Relaxed structures from a DFT study of the aqueous equilibrium [Ni(C6H5O7)(H2O)3]⁻ ⇌ [Ni(C6H5O7)(OH)(H2O)2]²⁻ + H⁺; ligand, in any protonation state: citrate

They can include metastable forms and fragments. Learned potentials proposed many of the starting structures.

A dissolved species (6 C, 10 H, 1 Ni and 10 O atoms, charge -2, triplet), relaxed in B3LYP-D4 in a continuum of water:
27
pbc="F F F"
Ni -1.019 -0.77 -1.052
O 0.831 0.023 -0.496
C 0.603 0.799 0.695
C 0.064 2.171 0.277
C -1.234 2.232 -0.537
O -1.714 1.181 -1.076
O -1.762 3.362 -0.663
C 1.94 0.947 1.437
C 2.618 -0.39 1.764
O 2.437 -1.346 0.938
O 3.332 -0.468 2.791
C -0.448 0.073 1.591
O -1.196 -0.781 1.012
O -0.52 0.379 2.797
H -0.072 2.793 1.174
H 0.837 2.668 -0.333
H 1.805 1.532 2.354
H 2.632 1.509 0.786
O -0.292 -2.802 -0.902
O -3.028 -1.509 -1.227
O -0.75 -0.889 -3.021
H 1.459 -0.7 -0.182
H 0.409 -2.866 -0.233
H 0.138 -3.043 -1.738
H -3.172 -1.843 -2.127
H -3.201 -2.268 -0.646
H -0.695 0.007 -3.381

A dissolved species (6 C, 12 H, 1 Ni and 11 O atoms, charge -2, triplet), relaxed in B3LYP-D4 in a continuum of water:
30
pbc="F F F"
Ni -0.625 0.227 -1.341
O -0.555 0.188 0.641
C 0.655 -0.268 1.158
C 0.433 -1.572 1.989
C -0.415 -2.605 1.26
O -1.534 -2.924 1.737
O 0.053 -3.087 0.174
C 1.284 0.751 2.149
C 2.009 1.991 1.621
O 1.78 2.429 0.451
O 2.817 2.545 2.414
C 1.69 -0.556 0.027
O 1.301 -0.393 -1.181
O 2.85 -0.913 0.33
H 1.405 -2.024 2.243
H -0.068 -1.294 2.928
H 0.461 1.114 2.789
H 1.987 0.239 2.822
O -0.574 0.355 -3.487
O -0.028 2.259 -1.386
O -2.687 0.805 -1.367
O -1.27 -1.772 -1.697
H -1.226 -0.218 -3.922
H -0.754 1.248 -3.823
H -0.761 2.837 -1.129
H 0.634 2.308 -0.626
H -2.846 1.672 -1.775
H -3.009 0.897 -0.456
H -0.795 -2.358 -1.041
H -2.213 -1.882 -1.502

A dissolved species (6 C, 8 H, 1 Ni and 9 O atoms, charge -2, triplet), relaxed in B3LYP-D4 in a continuum of water:
24
pbc="F F F"
Ni -1.15 -0.387 1.471
O 0.713 0.202 0.773
C 0.618 0.178 -0.664
C -0.072 1.468 -1.121
C -1.472 1.784 -0.584
O -1.949 1.139 0.413
O -2.093 2.713 -1.143
C 2.037 0.091 -1.244
C 2.856 -1.09 -0.707
O 2.626 -1.448 0.498
O 3.717 -1.614 -1.449
C -0.236 -1.054 -1.096
O -1.029 -1.528 -0.213
O -0.131 -1.487 -2.256
H -0.122 1.481 -2.219
H 0.569 2.316 -0.828
H 1.999 0.055 -2.339
H 2.577 1.012 -0.963
O -0.785 -0.314 3.35
O -3.055 -1.209 1.904
H 1.439 -0.476 0.967
H 0.094 0.05 3.524
H -3.71 -1.037 1.209
H -3.443 -0.844 2.716

A dissolved species (6 C, 14 H, 1 Ni and 12 O atoms, charge -2, triplet), relaxed in B3LYP-D4 in a continuum of water:
33
pbc="F F F"
Ni 0.797 -0.117 1.987
O -1.623 -1.531 -2.132
C -1.275 -0.187 -1.782
C -2.397 0.705 -2.337
C -2.222 2.202 -2.04
O -2.379 2.578 -0.844
O -1.936 2.966 -3.005
C 0.092 0.162 -2.396
C 1.231 -0.662 -1.8
O 2.356 -0.12 -1.629
O 0.978 -1.872 -1.491
C -1.212 -0.1 -0.227
O -0.19 0.46 0.275
O -2.141 -0.622 0.436
H -3.344 0.365 -1.892
H -2.444 0.542 -3.423
H 0.321 1.228 -2.275
H 0.041 -0.046 -3.478
O -1.069 -0.642 2.847
O 1.015 -2.07 1.201
O 0.641 1.817 3.004
O 1.747 -0.462 3.719
O 2.557 0.551 1.006
H -0.815 -2.054 -1.929
H -1.632 -0.697 2.02
H -1.05 -1.537 3.218
H 1.071 -2.068 0.208
H 1.841 -2.473 1.509
H 1.215 2.484 2.594
H 1.215 1.335 3.65
H 2.695 -0.584 3.575
H 2.56 0.295 0.048
H 3.355 0.153 1.386

A dissolved species (6 C, 10 H, 1 Ni and 10 O atoms, charge -2, triplet), relaxed in B3LYP-D4 in a continuum of water:
27
pbc="F F F"
Ni 1.296 0.78 -0.557
O 0.262 -0.88 0.124
C -1.125 -0.494 0.193
C -1.84 -1.443 1.166
C -1.2 -1.5 2.56
O 0.065 -1.341 2.62
O -1.932 -1.731 3.549
C -1.723 -0.61 -1.213
C -1.097 0.213 -2.346
O -1.75 0.285 -3.412
O 0.046 0.759 -2.196
C -1.225 0.984 0.683
O -0.183 1.703 0.536
O -2.304 1.386 1.157
H -2.9 -1.173 1.251
H -1.792 -2.462 0.747
H -2.794 -0.365 -1.171
H -1.657 -1.666 -1.524
O 2.312 2.552 -1.33
O 2.525 0.862 1.203
O 2.872 -0.005 -1.534
H 0.488 -1.092 1.085
H 2.916 1.845 -1.673
H 2.818 3.015 -0.643
H 3.297 0.282 1.102
H 2.052 0.519 1.978
H 2.573 -0.424 -2.353

A dissolved species (6 C, 12 H, 1 Ni and 11 O atoms, charge -2, triplet), relaxed in B3LYP-D4 in a continuum of water:
30
pbc="F F F"
Ni 1.653 0.082 0.405
O -0.264 -0.563 -0.104
C -1.172 0.529 -0.349
C -1.219 0.811 -1.874
C -1.063 -0.471 -2.701
O -2.087 -1.144 -2.974
O 0.117 -0.783 -3.059
C -2.549 0.146 0.217
C -2.52 -0.275 1.692
O -1.533 -1.012 2.055
O -3.447 0.075 2.449
C -0.621 1.823 0.315
O 0.624 1.838 0.595
O -1.395 2.783 0.485
H -2.174 1.3 -2.109
H -0.406 1.498 -2.143
H -3.251 0.976 0.078
H -2.931 -0.714 -0.357
O 2.043 0.348 -1.654
O 1.14 -0.307 2.473
O 3.54 0.57 0.857
O 2.671 -1.853 0.294
H -0.623 -0.99 0.732
H 2.882 -0.06 -1.912
H 1.334 -0.087 -2.225
H 0.183 -0.524 2.537
H 1.602 -1.079 2.836
H 3.603 0.825 1.788
H 2.44 -2.443 1.029
H 3.421 -1.299 0.623

A dissolved species (6 C, 8 H, 1 Ni and 9 O atoms, charge -2, triplet), relaxed in B3LYP-D4 in a continuum of water:
24
pbc="F F F"
Ni 1.79 0.582 0.302
O 0.32 -0.86 0.558
C -0.859 -0.331 -0.08
C -0.738 -0.572 -1.589
C 0.467 0.012 -2.334
O 1.483 0.448 -1.691
O 0.415 0.005 -3.583
C -2.086 -1.063 0.485
C -2.193 -1.005 2.014
O -3.329 -1.023 2.54
O -1.095 -0.978 2.667
C -0.944 1.201 0.2
O 0.154 1.779 0.506
O -2.039 1.777 0.086
H -1.649 -0.209 -2.086
H -0.704 -1.662 -1.756
H -3.003 -0.672 0.03
H -2.007 -2.127 0.206
O 3.238 -0.325 1.17
O 3.025 2.292 0.106
H 0.033 -0.964 1.522
H 2.991 -1.227 1.418
H 3.956 2.065 -0.047
H 2.774 2.857 -0.644

A dissolved species (6 C, 10 H, 1 Ni and 10 O atoms, charge -2, triplet), relaxed in B3LYP-D4 in a continuum of water:
27
pbc="F F F"
Ni 0.534 -1.435 0.287
O 0.506 0.628 0.473
C -0.579 1.092 -0.353
C -0.995 2.488 0.135
C -1.35 2.546 1.627
O -2.205 3.377 2.011
O -0.716 1.754 2.402
C -0.084 1.157 -1.802
C 0.46 -0.123 -2.449
O 0.635 -0.095 -3.688
O 0.744 -1.14 -1.733
C -1.771 0.089 -0.252
O -1.489 -1.091 0.139
O -2.908 0.475 -0.58
H -0.142 3.171 -0.019
H -1.83 2.868 -0.464
H 0.733 1.897 -1.85
H -0.891 1.542 -2.442
O 0.375 -3.513 -0.14
O 2.706 -1.581 0.665
O 0.673 -1.869 2.253
H 0.23 0.919 1.4
H 0.885 -3.78 -0.922
H 0.702 -4.073 0.582
H 3.084 -2.423 0.366
H 2.326 -1.76 1.567
H 0.367 -1.122 2.787

A dissolved species with 12 outer waters (6 C, 34 H, 1 Ni and 22 O atoms, charge -2, triplet), relaxed in B3LYP-D4 in a continuum of water:
63
pbc="F F F"
Ni -0.436 -0.49 -1.257
O 1.315 0.428 -0.563
C 0.953 1.276 0.539
C 0.488 2.618 -0.034
C -0.656 2.594 -1.045
O -1.125 1.496 -1.479
O -1.084 3.716 -1.423
C 2.183 1.483 1.448
C 2.823 0.172 1.899
O 3.013 -0.707 0.999
O 3.131 0.014 3.109
C -0.217 0.624 1.334
O -0.832 -0.328 0.767
O -0.508 1.074 2.464
H 0.196 3.288 0.788
H 1.345 3.095 -0.536
H 1.912 2.096 2.312
H 2.94 2.031 0.863
O 0.239 -2.491 -0.943
O -2.399 -1.193 -1.62
O 0.098 -0.602 -3.209
H 2.002 -0.204 -0.198
H 0.783 -2.683 -0.126
H 0.79 -2.756 -1.722
H -2.517 -1.247 -2.597
H -2.498 -2.111 -1.283
H 0.514 0.228 -3.481
O 0.704 -0.419 4.508
H 0.157 0.119 3.898
H 1.61 -0.266 4.166
O -2.14 -3.681 -0.448
H -2.323 -4.555 -0.824
H -1.2 -3.466 -0.67
O -3.173 1.485 -3.373
H -2.961 0.67 -3.873
H -2.486 1.506 -2.667
O -0.08 6.062 -0.449
H -0.438 5.207 -0.798
H -0.49 6.743 -1
O -0.009 3.524 3.625
H -0.04 3.322 4.571
H -0.132 2.653 3.182
O 3.786 -2.574 3.812
H 3.577 -1.648 3.536
H 3.295 -3.121 3.18
O -2.272 -2.296 2.004
H -1.834 -1.505 1.61
H -2.327 -2.917 1.249
O 1.594 -2.71 -3.287
H 1.22 -3.33 -3.931
H 1.048 -1.857 -3.38
O 0.045 -2.911 3.418
H 0.277 -2.054 3.846
H -0.82 -2.742 2.974
O -2.151 4.018 -3.972
H -1.747 3.99 -3.075
H -2.594 3.143 -4.009
O 1.688 -3.077 1.227
H 2.244 -2.265 1.246
H 1.106 -3.011 2.026
O -2.182 -0.954 -4.337
H -1.221 -0.831 -4.01
H -2.179 -1.673 -4.985

A dissolved species with 12 outer waters (6 C, 34 H, 1 Ni and 22 O atoms, charge -2, triplet), relaxed in B3LYP-D4 in a continuum of water:
63
pbc="F F F"
Ni -0.643 -0.794 -1.07
O 1.202 -0.101 -0.331
C 0.935 0.642 0.871
C 0.496 2.058 0.481
C -0.711 2.219 -0.437
O -1.191 1.229 -1.069
O -1.169 3.387 -0.552
C 2.223 0.716 1.708
C 2.784 -0.654 2.072
O 2.736 -1.553 1.171
O 3.279 -0.836 3.214
C -0.212 -0.061 1.658
O -0.969 -0.828 0.981
O -0.354 0.168 2.874
H 0.309 2.641 1.393
H 1.34 2.547 -0.034
H 2.06 1.315 2.608
H 2.986 1.23 1.1
O -0.136 -2.864 -0.969
O -2.67 -1.255 -1.46
O -0.117 -0.8 -3.022
H 1.799 -0.845 -0.036
H 0.306 -3.147 -0.126
H 0.497 -3.053 -1.704
H -2.787 -1.208 -2.44
H -2.847 -2.191 -1.205
H 0.209 0.072 -3.301
O -2.705 -3.86 -0.531
H -2.746 -3.56 0.408
H -1.758 -3.743 -0.761
O -2.379 1.876 -3.45
H -2.05 1.598 -2.56
H -2.713 2.785 -3.284
O 1.004 -3.608 1.368
H 1.727 -2.934 1.395
H 1.454 -4.465 1.328
O -2.461 -0.89 -4.17
H -2.688 0.06 -4.157
H -1.509 -0.889 -3.818
O -2.992 4.356 -2.328
H -2.568 5.13 -2.728
H -2.335 4.016 -1.668
O 0.48 2.151 4.549
H 0.184 1.457 3.909
H -0.168 2.118 5.269
O 2.983 1.038 5.243
H 3.102 0.388 4.513
H 2.115 1.456 5.051
O -2.595 -2.74 2.014
H -3.427 -2.331 2.295
H -2.027 -1.986 1.716
O -0.065 5.541 0.723
H -0.457 4.755 0.269
H -0.519 6.302 0.332
O 1.476 -2.808 -3.157
H 0.893 -1.969 -3.218
H 1.21 -3.367 -3.902
O 4.109 -3.384 3.777
H 4.189 -3.843 2.928
H 3.812 -2.47 3.535
O 0.311 1.958 -4.149
H -0.666 1.987 -4.015
H 0.427 1.84 -5.103

A dissolved species (6 C, 11 H, 1 Ni and 10 O atoms, charge -1, triplet), relaxed in B3LYP-D4 in a continuum of water:
28
pbc="F F F"
Ni -0.958 -1.18 -0.08
O 0.722 -0.121 -0.596
C 0.622 1.136 0.103
C -0.307 2.056 -0.697
C -1.735 1.583 -0.99
O -2.067 0.362 -0.802
O -2.528 2.434 -1.447
C 2.03 1.741 0.205
C 3.061 0.802 0.845
O 2.904 -0.449 0.639
O 4.008 1.298 1.495
C 0.021 0.887 1.521
O -0.647 -0.192 1.672
O 0.192 1.741 2.407
H -0.372 3.031 -0.192
H 0.163 2.243 -1.677
H 2.383 1.959 -0.817
H 1.996 2.691 0.751
O -1.219 -2.175 -1.921
O 0.218 -2.837 0.522
O -2.655 -2.183 0.656
H 1.574 -0.524 -0.218
H -1.288 -1.554 -2.664
H -0.481 -2.765 -2.148
H -0.233 -3.403 1.169
H 1.038 -2.554 0.96
H -3.321 -2.355 -0.029
H -3.12 -1.671 1.337

A dissolved species (6 C, 13 H, 1 Ni and 11 O atoms, charge -1, triplet), relaxed in B3LYP-D4 in a continuum of water:
31
pbc="F F F"
Ni -1.065 1.13 0.43
O -0.204 -0.735 0.487
C 1.137 -0.99 0.032
C 1.561 0.002 -1.079
C 1.657 1.469 -0.671
O 0.6 2.043 -0.225
O 2.741 2.071 -0.808
C 1.154 -2.425 -0.535
C 0.087 -2.67 -1.614
O 0.364 -3.393 -2.591
O -1.062 -2.13 -1.42
C 2.11 -0.847 1.236
O 1.698 -0.239 2.267
O 3.262 -1.317 1.089
H 2.534 -0.318 -1.469
H 0.828 -0.067 -1.899
H 2.145 -2.661 -0.937
H 0.947 -3.132 0.287
O -0.411 1.313 2.405
O -2.864 0.297 1.156
O -2.035 2.991 0.382
O -1.793 0.671 -1.519
H -3.248 -0.367 0.56
H -1.566 -0.256 -1.743
H -2.622 3.152 1.139
H -0.078 2.201 2.605
H -0.773 -1.288 -0.143
H -1.354 1.21 -2.196
H -1.41 3.734 0.38
H 0.402 0.714 2.39
H -2.743 -0.164 2.003

A dissolved species (6 C, 15 H, 1 Ni and 12 O atoms, charge -1, triplet), relaxed in B3LYP-D4 in a continuum of water:
34
pbc="F F F"
Ni -0.767 1.07 1.049
O -0.064 0.372 -0.782
C 0.749 -0.624 -1.427
C 2.254 -0.371 -1.166
C 2.786 -0.914 0.164
O 2.383 -0.363 1.248
O 3.584 -1.876 0.139
C 0.328 -2.047 -1.004
C -1.19 -2.195 -0.932
O -1.843 -2.332 -1.989
O -1.719 -2.134 0.234
C 0.479 -0.405 -2.961
O 1.025 -1.173 -3.779
O -0.278 0.572 -3.228
H 2.425 0.715 -1.213
H 2.824 -0.846 -1.974
H 0.741 -2.753 -1.736
H 0.755 -2.291 -0.024
O -1.453 1.859 2.87
O -0.271 -0.712 1.986
O -1.33 2.868 0.123
O -2.67 0.331 0.585
O 1.111 1.876 1.377
H -1.715 1.175 3.507
H 1.713 1.065 1.294
H -0.575 3.345 -0.258
H -0.73 -1.399 1.425
H -3.293 0.409 1.325
H 1.223 2.199 2.284
H -2.228 2.437 2.78
H -2.548 -0.644 0.433
H -0.45 0.856 -1.56
H 0.692 -0.82 1.818
H -1.954 2.75 -0.611

A dissolved species (6 C, 11 H, 1 Ni and 10 O atoms, charge -1, triplet), relaxed in B3LYP-D4 in a continuum of water:
28
pbc="F F F"
Ni 0.762 0.362 1.219
O -0.305 -0.874 -0.022
C -0.575 -0.103 -1.21
C 0.672 -0.144 -2.101
C 2.001 0.356 -1.524
O 2.135 0.542 -0.266
O 2.937 0.531 -2.333
C -1.777 -0.733 -1.928
C -3.018 -0.89 -1.037
O -2.808 -1.124 0.201
O -4.151 -0.817 -1.561
C -0.881 1.372 -0.803
O -0.453 1.743 0.343
O -1.484 2.107 -1.603
H 0.84 -1.192 -2.4
H 0.473 0.417 -3.026
H -1.487 -1.745 -2.257
H -2.03 -0.155 -2.825
O 1.854 -1.233 2.075
O -0.579 0.174 2.839
O 1.806 1.807 2.338
H -1.235 -1.081 0.332
H 2.597 -1.489 1.503
H 2.259 -1.021 2.932
H -1.484 0.403 2.571
H -0.641 -0.733 3.182
H 2.734 1.888 2.065
H 1.835 1.632 3.293

A dissolved species (6 C, 15 H, 1 Ni and 12 O atoms, charge -1, triplet), relaxed in B3LYP-D4 in a continuum of water:
34
pbc="F F F"
Ni -1.232 1.354 0.061
O 2.152 -2.733 -1.309
C 1.396 -1.872 -0.459
C 0.8 -2.74 0.692
C -0.226 -2.012 1.558
O 0.186 -1.229 2.462
O -1.452 -2.203 1.3
C 2.34 -0.796 0.116
C 2.453 0.481 -0.713
O 2.236 1.589 -0.104
O 2.739 0.401 -1.928
C 0.223 -1.288 -1.3
O -0.376 -0.267 -0.868
O -0.069 -1.902 -2.352
H 1.642 -3.076 1.316
H 0.325 -3.617 0.231
H 3.339 -1.255 0.177
H 2.043 -0.543 1.137
O -2.646 1.377 -1.506
O 0.15 1.356 1.605
O -2.216 3.043 0.848
O -2.534 0.188 1.186
O -0.002 2.682 -1.001
H 0.158 0.45 2.006
H 0.937 2.404 -0.812
H -2.769 2.244 -1.928
H -2.482 2.918 1.773
H -3.393 0.108 0.743
H 1.549 -2.951 -2.046
H -2.348 0.785 -2.215
H -1.642 3.827 0.853
H -2.194 -0.753 1.29
H -0.115 2.589 -1.96
H 1.028 1.442 1.147

A dissolved species (6 C, 15 H, 1 Ni and 12 O atoms, charge -1, triplet), relaxed in B3LYP-D4 in a continuum of water:
34
pbc="F F F"
Ni -1.251 1.345 0.001
O 2.129 -2.766 -1.294
C 1.369 -1.894 -0.459
C 0.761 -2.747 0.697
C -0.269 -2.006 1.547
O 0.137 -1.215 2.445
O -1.494 -2.198 1.281
C 2.312 -0.814 0.111
C 2.435 0.453 -0.729
O 2.225 1.568 -0.132
O 2.722 0.359 -1.944
C 0.205 -1.315 -1.316
O -0.408 -0.301 -0.887
O -0.069 -1.927 -2.373
H 1.597 -3.078 1.331
H 0.287 -3.628 0.242
H 3.309 -1.276 0.186
H 2.006 -0.55 1.127
O -2.625 1.365 -1.608
O 0.12 1.368 1.56
O -2.233 3.049 0.755
O -2.588 0.177 1.083
O -0.003 2.653 -1.065
H 0.12 0.467 1.969
H 0.934 2.377 -0.864
H -2.69 2.22 -2.064
H -2.519 2.951 1.678
H -2.228 -0.75 1.237
H 1.535 -2.981 -2.04
H -2.317 0.737 -2.282
H -1.646 3.823 0.754
H -2.759 0.538 1.966
H -0.107 2.55 -2.023
H 1.003 1.446 1.109

A dissolved species (6 C, 15 H, 1 Ni and 12 O atoms, charge -1, triplet), relaxed in B3LYP-D4 in a continuum of water:
34
pbc="F F F"
Ni -1.973 -0.676 -0.08
O 1.055 1.9 0.435
C 2.19 1.129 0.038
C 1.916 0.464 -1.349
C 0.424 0.257 -1.559
O -0.12 -0.718 -0.948
O -0.207 1.079 -2.275
C 2.597 0.139 1.158
C 1.714 -1.089 1.392
O 2.048 -2.173 0.864
O 0.693 -0.965 2.156
C 3.377 2.135 -0.14
O 4.482 1.682 -0.518
O 3.104 3.342 0.109
H 2.284 1.118 -2.149
H 2.445 -0.496 -1.413
H 3.602 -0.227 0.916
H 2.654 0.72 2.091
O -2.615 0.898 -1.292
O -1.403 -2.233 1.208
O -3.871 -0.692 0.837
O -1.227 0.698 1.325
O -2.69 -2.126 -1.433
H -3.288 0.613 -1.931
H -2.243 -2.069 -2.293
H -1.18 -3.037 0.714
H -0.552 0.169 1.826
H -4.14 0.184 1.159
H 1.4 2.821 0.471
H -3.887 -1.265 1.621
H -3.637 -2.044 -1.632
H -0.628 1.338 0.879
H -0.549 -1.931 1.64
H -1.776 1.054 -1.826

A dissolved species (6 C, 9 H, 1 Ni and 9 O atoms, charge -1, triplet), relaxed in B3LYP-D4 in a continuum of water:
25
pbc="F F F"
Ni -1.467 0.71 0.512
O -0.409 -0.418 -0.793
C 0.886 -0.575 -0.175
C 1.695 0.704 -0.423
C 1.119 2.051 0.029
O -0.116 2.16 0.363
O 1.892 3.029 0.019
C 1.58 -1.788 -0.812
C 0.734 -3.068 -0.792
O -0.533 -2.919 -0.888
O 1.31 -4.175 -0.721
C 0.685 -0.787 1.358
O -0.422 -0.357 1.841
O 1.584 -1.317 2.025
H 2.69 0.596 0.031
H 1.856 0.794 -1.511
H 1.779 -1.551 -1.871
H 2.547 -1.967 -0.328
O -2.708 1.485 1.954
O -2.82 1.306 -0.919
H -3.138 2.331 1.745
H -3.285 2.142 -0.753
H -0.73 -1.386 -0.898
H -2.442 1.389 -1.81
H -2.287 1.611 2.82

A dissolved species (6 C, 13 H, 1 Ni and 11 O atoms, charge -1, triplet), relaxed in B3LYP-D4 in a continuum of water:
31
pbc="F F F"
Ni -1.691 -0.069 1.132
O 2.249 0.97 -0.124
C 1.65 -0.05 -0.916
C 0.651 0.592 -1.937
C -0.536 1.201 -1.207
O -1.485 0.402 -0.882
O -0.506 2.41 -0.871
C 2.758 -0.849 -1.621
C 3.683 0.014 -2.494
O 3.327 0.233 -3.688
O 4.746 0.452 -1.97
C 0.806 -0.965 0.008
O 0.382 -0.4 1.076
O 0.508 -2.119 -0.356
H 1.194 1.362 -2.499
H 0.3 -0.188 -2.626
H 3.355 -1.348 -0.844
H 2.284 -1.616 -2.246
O -3.761 0.246 1.105
O -1.769 -0.594 3.157
O -2.006 -2.068 0.599
O -1.451 1.952 1.603
H -1.114 -2.344 0.261
H -0.737 2.107 2.242
H -2.01 0.141 3.745
H -4.274 -0.443 1.559
H 1.687 1.067 0.666
H -2.179 -2.628 1.372
H -0.905 -0.903 3.478
H -4.02 1.08 1.53
H -1.136 2.352 0.748

A dissolved species (6 C, 11 H, 1 Ni and 10 O atoms, charge -1, triplet), relaxed in B3LYP-D4 in a continuum of water:
28
pbc="F F F"
Ni -0.203 -1.555 0.851
O -0.178 0.521 0.732
C 0.182 1.006 -0.587
C -0.988 1.852 -1.161
C -2.374 1.238 -0.971
O -2.665 0.918 0.241
O -3.141 1.093 -1.941
C 1.407 1.919 -0.479
C 2.757 1.327 -0.065
O 2.921 0.066 -0.077
O 3.658 2.15 0.226
C 0.439 -0.203 -1.53
O 0.192 -1.377 -1.077
O 0.826 0.023 -2.685
H -0.793 2.053 -2.22
H -0.995 2.816 -0.627
H 1.57 2.393 -1.461
H 1.162 2.736 0.216
O 1.732 -1.6 1.469
O -0.242 -3.597 1.103
O -2.25 -1.64 0.734
H -2.624 -0.731 0.569
H 2.223 -0.924 0.897
H -1.077 -3.989 1.41
H 0.454 -3.958 1.676
H -2.7 -1.991 1.519
H 1.853 -1.312 2.387
H -1.146 0.764 0.85

A dissolved species (6 C, 9 H, 1 Ni and 9 O atoms, charge -1, triplet), relaxed in B3LYP-D4 in a continuum of water:
25
pbc="F F F"
Ni 0.743 1.534 -0.277
O 0.31 -0.048 0.908
C -0.281 -1.024 0.023
C 0.851 -1.754 -0.708
C 1.888 -0.926 -1.474
O 1.938 0.349 -1.335
O 2.687 -1.549 -2.199
C -1.105 -2.003 0.871
C -2.128 -1.319 1.788
O -1.806 -0.169 2.246
O -3.188 -1.918 2.067
C -1.19 -0.283 -1.008
O -0.936 0.96 -1.195
O -2.075 -0.912 -1.603
H 1.419 -2.334 0.039
H 0.42 -2.486 -1.407
H -0.41 -2.558 1.524
H -1.605 -2.735 0.226
O -0.097 2.89 1.038
O 1.361 3.128 -1.419
H -0.438 0.126 1.585
H -0.502 2.488 1.825
H 0.484 3.593 1.371
H 1.481 3.981 -0.972
H 2.181 2.969 -1.916

A dissolved species (6 C, 13 H, 1 Ni and 11 O atoms, charge -1, triplet), relaxed in B3LYP-D4 in a continuum of water:
31
pbc="F F F"
Ni -0.898 -0.732 1.477
O 1.229 -0.752 -1.528
C 0.982 0.622 -1.835
C 1.605 1.524 -0.734
C 1.454 0.959 0.678
O 0.268 0.93 1.162
O 2.466 0.557 1.288
C -0.524 0.867 -2.107
C -1.479 0.598 -0.955
O -1.507 -0.591 -0.482
O -2.207 1.526 -0.521
C 1.741 0.928 -3.17
O 1.661 2.084 -3.643
O 2.391 -0.041 -3.654
H 2.677 1.642 -0.938
H 1.136 2.518 -0.776
H -0.818 0.201 -2.935
H -0.65 1.903 -2.442
O 0.561 -2.049 0.751
O -2.485 0.557 1.978
O -2.143 -2.381 1.871
O -0.211 -0.86 3.456
H 0.665 -0.446 3.535
H -2.563 1.053 1.117
H 1.352 -2.081 1.311
H -3.083 -2.164 1.762
H 0.86 -1.649 -0.107
H 1.831 -1.05 -2.248
H -0.098 -1.767 3.785
H -1.982 -3.12 1.261
H -2.233 1.219 2.642

A dissolved species (6 C, 9 H, 1 Ni and 9 O atoms, charge -1, triplet), relaxed in B3LYP-D4 in a continuum of water:
25
pbc="F F F"
Ni -1.129 -1.302 0.17
O -0.366 0.48 0.749
C 0.85 0.628 -0.017
C 1.952 -0.179 0.676
C 1.707 -1.664 0.963
O 0.533 -2.17 0.833
O 2.68 -2.335 1.355
C 1.21 2.121 -0.059
C 0.068 3.02 -0.552
O 0.348 4.07 -1.169
O -1.12 2.648 -0.261
C 0.61 0.074 -1.457
O -0.359 -0.756 -1.589
O 1.359 0.426 -2.378
H 2.883 -0.096 0.096
H 2.151 0.289 1.655
H 1.451 2.442 0.968
H 2.105 2.276 -0.672
O -3.03 -0.531 -0.115
O -1.903 -3.167 -0.223
H -0.92 1.289 0.457
H -3.062 0.441 -0.115
H -3.705 -0.812 0.524
H -1.459 -3.893 0.245
H -2.855 -3.299 -0.083

A dissolved species (6 C, 11 H, 1 Ni and 10 O atoms, charge -1, triplet), relaxed in B3LYP-D4 in a continuum of water:
28
pbc="F F F"
Ni -0.023 -0.76 1.609
O -0.518 -0.474 -0.338
C 0.179 0.662 -0.898
C 0.559 0.312 -2.345
C 1.317 -1.017 -2.478
O 2.245 -1.117 -3.302
O 0.908 -1.982 -1.732
C -0.735 1.911 -0.797
C -2.217 1.555 -0.966
O -2.711 1.548 -2.118
O -2.867 1.278 0.095
C 1.435 0.973 -0.038
O 1.443 0.5 1.156
O 2.327 1.694 -0.505
H -0.369 0.217 -2.933
H 1.148 1.126 -2.781
H -0.426 2.632 -1.565
H -0.604 2.378 0.188
O -1.491 0.536 2.165
O 0.997 -2.477 1.047
O 0.376 -1.192 3.571
H -2.103 0.21 2.843
H 1.835 -2.626 1.514
H -0.289 -0.897 4.215
H -2.057 0.851 1.376
H 1.219 -2.455 0.089
H 0.554 -2.124 3.781
H -0.129 -1.263 -0.852

A dissolved species (6 C, 13 H, 1 Ni and 11 O atoms, charge -1, triplet), relaxed in B3LYP-D4 in a continuum of water:
31
pbc="F F F"
Ni -0.898 -0.687 1.483
O 1.262 -0.707 -1.502
C 1.013 0.666 -1.814
C 1.617 1.572 -0.705
C 1.465 0.999 0.704
O 0.28 0.967 1.189
O 2.478 0.596 1.311
C -0.49 0.903 -2.105
C -1.451 0.642 -0.956
O -1.485 -0.547 -0.482
O -2.173 1.576 -0.526
C 1.789 0.972 -3.139
O 1.711 2.128 -3.615
O 2.448 0.006 -3.613
H 2.689 1.705 -0.901
H 1.135 2.56 -0.747
H -0.773 0.229 -2.93
H -0.615 1.936 -2.449
O 0.572 -2.004 0.77
O -2.413 0.685 2.003
O -2.223 -2.283 1.839
O -0.234 -0.877 3.466
H 0.615 -0.417 3.572
H -3.256 0.245 2.194
H 1.36 -2.025 1.334
H -2.801 -2.433 1.074
H 0.873 -1.606 -0.088
H 1.874 -1.004 -2.214
H -0.066 -1.79 3.754
H -1.77 -3.131 1.98
H -2.534 1.125 1.116

A dissolved species (6 C, 11 H, 1 Ni and 10 O atoms, charge -1, triplet), relaxed in B3LYP-D4 in a continuum of water:
28
pbc="F F F"
Ni 0.412 0.998 1.06
O -0.885 0.176 -0.3
C -0.233 -1.008 -0.8
C -0.446 -2.136 0.216
C 0.035 -1.927 1.656
O 0.063 -2.936 2.393
O 0.354 -0.761 2.073
C -0.863 -1.37 -2.153
C -0.84 -0.223 -3.173
O -0.766 -0.501 -4.391
O -0.934 0.962 -2.706
C 1.293 -0.724 -0.956
O 1.762 0.245 -0.267
O 1.97 -1.451 -1.703
H 0.018 -3.057 -0.165
H -1.529 -2.335 0.278
H -0.376 -2.257 -2.573
H -1.923 -1.625 -1.979
O -1.138 1.787 2.262
O 1.843 1.728 2.419
O 0.483 2.869 0.08
H -0.989 0.749 -1.131
H -1.617 1.078 2.722
H -0.814 2.369 2.968
H 2.562 2.219 1.99
H 2.28 1.005 2.898
H 0.625 2.758 -0.874
H -0.346 3.369 0.154

A dissolved species (6 C, 13 H, 1 Ni and 11 O atoms, charge -1, triplet), relaxed in B3LYP-D4 in a continuum of water:
31
pbc="F F F"
Ni 0.206 0.377 -1.464
O -0.769 -0.42 0.234
C 0.009 -0.315 1.45
C -0.773 0.527 2.494
C -1.376 1.818 1.942
O -2.12 1.672 0.903
O -1.15 2.91 2.497
C 0.214 -1.72 2.029
C 0.907 -2.748 1.133
O 1.875 -2.354 0.405
O 0.506 -3.935 1.192
C 1.363 0.388 1.143
O 2.175 0.525 2.074
O 1.554 0.827 -0.042
H -0.116 0.737 3.345
H -1.614 -0.086 2.855
H 0.821 -1.63 2.945
H -0.766 -2.115 2.331
O 1.188 -1.394 -1.913
O 1.321 1.267 -3.015
O -0.777 2.237 -1.32
O -1.384 -0.198 -2.713
H -1.529 0.222 0.345
H 0.624 -2.054 -2.347
H 1.48 -1.813 -1.049
H 0.783 1.758 -3.657
H 1.798 0.602 -3.538
H -0.144 2.954 -1.16
H -1.357 2.216 -0.514
H -1.142 -0.809 -3.428
H -1.809 0.557 -3.153
